Relaxed crystal structures

La6O8(O2) (P-31m), relaxed in r2SCAN:
{"group": "P-31m", "cell": {"a": 6.893, "c": 6.352}, "sites": [["La", "6k", 0.3399, 0, 0.2576], ["O", "6k", 0.3356, 0, 0.6367], ["O", "2c", "1/3", "2/3", 0], ["O", "2e", 0, 0, 0.1142]]}

LaScO3 (I4/mcm), relaxed in r2SCAN:
{"group": "I4/mcm", "cell": {"a": 5.691, "c": 8.142}, "sites": [["La", "4b", 0, 0.5, 0.25], ["Sc", "4c", 0, 0, 0], ["O", "4a", 0, 0, 0.25], ["O", "8h", 0.1774, 0.6774, 0]]}

LaScO3 (P42mc), relaxed in r2SCAN:
{"group": "P4_2mc", "cell": {"a": 8.108, "c": 8.11}, "sites": [["La", "2a", 0, 0, 0.229], ["La", "2b", 0.5, 0.5, 0.2738], ["La", "2c", 0, 0.5, 0.2821], ["La", "2c", 0, 0.5, 0.7496], ["Sc", "8f", 0.2475, 0.253, -0.0001], ["O", "4d", 0.1889, 0, 0.4615], ["O", "4e", 0.3076, 0.5, 0.5279], ["O", "4d", 0.3011, 0, 0.0391], ["O", "4e", 0.2129, 0.5, 0.9426], ["O", "8f", 0.2075, 0.2881, 0.2476]]}

La9Sc7O24 (P-1), relaxed in r2SCAN:
{"group": "P-1", "cell": {"a": 8.194, "b": 8.214, "c": 8.22, "alpha": 90.09, "beta": 88.47, "gamma": 90.31}, "sites": [["La", "1a", 0, 0, 0], ["Sc", "1b", 0, 0, 0.5], ["Sc", "1c", 0, 0.5, 0], ["Sc", "1d", 0.5, 0, 0], ["Sc", "1e", 0.5, 0.5, 0], ["Sc", "1f", 0.5, 0, 0.5], ["Sc", "1g", 0, 0.5, 0.5], ["Sc", "1h", 0.5, 0.5, 0.5], ["La", "2i", 0.7763, 0.2572, 0.2765], ["La", "2i", 0.2721, 0.2531, 0.282], ["La", "2i", 0.2853, 0.254, 0.7599], ["La", "2i", 0.7613, 0.2589, 0.776], ["O", "2i", 0.9316, 0.2521, 0.5389], ["O", "2i", 0.4223, 0.2509, 0.0266], ["O", "2i", 0.5298, 0.2512, 0.4438], ["O", "2i", 0.0367, 0.2687, 0.9081], ["O", "2i", 0.7494, 0.5464, 0.4545], ["O", "2i", 0.2514, 0.5584, 0.9574], ["O", "2i", 0.4569, 0.5457, 0.2504], ["O", "2i", 0.9539, 0.5624, 0.7481], ["O", "2i", 0.7487, 0.9511, 0.4453], ["O", "2i", 0.2687, 0.9275, 0.942], ["O", "2i", 0.4463, 0.9491, 0.2513], ["O", "2i", 0.9455, 0.9312, 0.7329]]}

LaScO3 (R3c), relaxed in PBE0:
{"group": "R3c", "cell": {"a": 5.745, "c": 13.988}, "sites": [["La", "6a", 0, 0, 0.27], ["Sc", "6a", 0, 0, 0.0086], ["O", "18b", 0.595, 0.0101, 0.2507]]}

La17Sc15O48 (P-1), relaxed in r2SCAN:
{"group": "P-1", "cell": {"a": 11.538, "b": 11.677, "c": 11.518, "alpha": 59.67, "beta": 59.3, "gamma": 59.67}, "sites": [["La", "1a", 0, 0, 0], ["Sc", "1b", 0, 0, 0.5], ["Sc", "1c", 0, 0.5, 0], ["Sc", "1d", 0.5, 0, 0], ["Sc", "1e", 0.5, 0.5, 0], ["Sc", "1f", 0.5, 0, 0.5], ["Sc", "1g", 0, 0.5, 0.5], ["Sc", "1h", 0.5, 0.5, 0.5], ["Sc", "2i", 0.7488, 0.2513, 0.2503], ["Sc", "2i", 0.2487, 0.7471, 0.2537], ["Sc", "2i", 0.2532, 0.25, 0.7501], ["Sc", "2i", 0.2494, 0.2524, 0.2495], ["La", "2i", 0.8671, 0.401, 0.3796], ["La", "2i", 0.3812, 0.8941, 0.8794], ["La", "2i", 0.1339, 0.15, 0.1231], ["La", "2i", 0.6277, 0.6477, 0.618], ["La", "2i", 0.3721, 0.3974, 0.8766], ["La", "2i", 0.862, 0.8951, 0.3929], ["La", "2i", 0.1348, 0.6362, 0.1232], ["La", "2i", 0.6326, 0.1497, 0.6182], ["O", "2i", 0.9239, 0.6091, 0.3245], ["O", "2i", 0.4301, 0.1101, 0.8233], ["O", "2i", 0.9249, 0.1049, 0.3244], ["O", "2i", 0.4267, 0.6019, 0.825], ["O", "2i", 0.0776, 0.3625, 0.1728], ["O", "2i", 0.5813, 0.858, 0.6695], ["O", "2i", 0.0694, 0.8368, 0.2006], ["O", "2i", 0.5765, 0.3601, 0.6721], ["O", "2i", 0.127, 0.3293, 0.421], ["O", "2i", 0.6267, 0.826, 0.9231], ["O", "2i", 0.6298, 0.3268, 0.9224], ["O", "2i", 0.1316, 0.824, 0.4281], ["O", "2i", 0.1724, 0.0784, 0.3765], ["O", "2i", 0.6706, 0.5789, 0.8776], ["O", "2i", 0.1782, 0.5688, 0.3853], ["O", "2i", 0.6743, 0.0769, 0.878], ["O", "2i", 0.3265, 0.1261, 0.6241], ["O", "2i", 0.8234, 0.6232, 0.1252], ["O", "2i", 0.8004, 0.1435, 0.1262], ["O", "2i", 0.3262, 0.6259, 0.6229], ["O", "2i", 0.3749, 0.8759, 0.5729], ["O", "2i", 0.8749, 0.3755, 0.0753], ["O", "2i", 0.8559, 0.8754, 0.0719], ["O", "2i", 0.3743, 0.3772, 0.576]]}
